Relaxed surfaces of UCoAs2 (P4/nmm)

Miller indices refer to the conventional cell with roughly a = 4.0 Å, c = 9.0 Å. A slab's termination, or an adsorbate's site, needn't be the most stable one. Unless it was free, the lattice is the bulk crystal's, which may come from another functional.

A (001) slab with N added as an adsorbate (8 As, 4 Co, 1 N and 4 U atoms, net moment 1.1 μB), relaxed in RPBE with the first 8 atoms held:
17
Lattice="4.0213 4.0213 0 -4.0213 4.0213 0 0 0 22.1352" pbc="T T F"
As -1.005 1.005 6.468
As -3.016 3.016 6.468
As 1.005 3.016 6.468
As -1.005 5.027 6.468
U -1.005 3.016 8.73
U 3.016 3.016 8.73
As 1.005 1.005 9.554
As 1.005 5.027 9.554
Co -3.017 3.016 10.865
Co -1.006 1.006 10.967
Co 1.005 3.016 11.035
Co -1.006 5.026 10.967
As -1.195 3.016 12.362
As -0.818 7.037 12.362
U 1.005 1.302 13.2
U 1.005 4.73 13.2
N 1.003 3.016 14.349

A (001) slab (8 As, 4 Co and 4 U atoms, net moment 3.8 μB), relaxed in RPBE with the first 8 atoms held:
16
Lattice="4.0213 4.0213 0 -4.0213 4.0213 0 0 0 22.1352" pbc="T T F"
As -1.005 1.005 6.468
As -3.016 3.016 6.468
As 1.005 3.016 6.468
As -1.005 5.027 6.468
U -1.005 3.016 8.73
U 3.016 3.016 8.73
As 1.005 1.005 9.554
As 1.005 5.027 9.554
Co -1.005 1.005 10.984
Co -3.016 3.016 10.984
Co 1.005 3.016 10.985
Co -1.005 5.027 10.984
As -1.005 3.016 12.495
As 3.016 3.016 12.495
U 1.005 1.005 12.945
U 1.005 5.027 12.945
